Relaxed surfaces of CoMn (P4/nmm)

Miller indices refer to the conventional cell with roughly a = 2.9 Å, c = 5.8 Å. A slab's termination, or an adsorbate's site, needn't be the most stable one. Unless it was free, the lattice is the bulk crystal's, which may come from another functional.

A (001) slab (4 Co and 4 Mn atoms), relaxed in RPBE:
8
Lattice="2.9112 0 0 0 2.9112 0 0 0 24.4866" pbc="T T F"
Mn 0.728 0.728 7.191
Co 2.183 2.183 8.679
Co 0.728 0.728 10.062
Mn 2.183 2.183 11.54
Mn 0.728 0.728 12.946
Co 2.183 2.183 14.425
Co 0.728 0.728 15.807
Mn 2.183 2.183 17.295

A (001) slab with H added as an adsorbate (16 Co, 1 H and 16 Mn atoms, net moment 0.4 μB), relaxed in RPBE with the first 20 atoms held:
33
Lattice="5.8224 0 0 0 5.8224 0 0 0 24.4866" pbc="T T F"
Mn 0.728 0.728 5.941
Mn 3.639 0.728 5.941
Mn 0.728 3.639 5.941
Mn 3.639 3.639 5.941
Co 2.183 2.183 7.429
Co 5.095 2.183 7.429
Co 2.183 5.095 7.429
Co 5.095 5.095 7.429
Co 0.728 0.728 8.812
Co 3.639 0.728 8.812
Co 0.728 3.639 8.812
Co 3.639 3.639 8.812
Mn 2.183 2.183 10.29
Mn 5.095 2.183 10.29
Mn 2.183 5.095 10.29
Mn 5.095 5.095 10.29
Mn 0.728 0.728 11.696
Mn 3.639 0.728 11.696
Mn 0.728 3.639 11.696
Mn 3.639 3.639 11.696
Co 2.181 2.185 13.162
Co 5.097 2.185 13.163
Co 2.181 5.092 13.161
Co 5.096 5.092 13.162
Co 0.729 0.726 14.55
Co 3.637 3.641 14.55
Co 3.636 0.725 14.561
Co 0.729 3.641 14.617
Mn 2.212 2.153 16.031
Mn 5.065 2.153 16.023
Mn 2.211 5.122 16.039
Mn 5.065 5.123 16.031
H 0.727 3.638 16.309

A (001) slab (16 Co and 16 Mn atoms), relaxed in RPBE with the first 20 atoms held:
32
Lattice="5.8224 0 0 0 5.8224 0 0 0 24.4866" pbc="T T F"
Mn 0.728 0.728 5.941
Mn 3.639 0.728 5.941
Mn 0.728 3.639 5.941
Mn 3.639 3.639 5.941
Co 2.183 2.183 7.429
Co 5.095 2.183 7.429
Co 2.183 5.095 7.429
Co 5.095 5.095 7.429
Co 0.728 0.728 8.812
Co 3.639 0.728 8.812
Co 0.728 3.639 8.812
Co 3.639 3.639 8.812
Mn 2.183 2.183 10.29
Mn 5.095 2.183 10.29
Mn 2.183 5.095 10.29
Mn 5.095 5.095 10.29
Mn 0.728 0.728 11.696
Mn 3.639 0.728 11.696
Mn 0.728 3.639 11.696
Mn 3.639 3.639 11.696
Co 2.183 2.184 13.177
Co 5.095 2.184 13.177
Co 2.183 5.094 13.177
Co 5.095 5.094 13.177
Co 0.728 0.728 14.556
Co 3.639 0.728 14.556
Co 0.728 3.639 14.557
Co 3.639 3.639 14.556
Mn 2.184 2.183 16.044
Mn 5.094 2.183 16.044
Mn 2.184 5.095 16.044
Mn 5.094 5.095 16.044
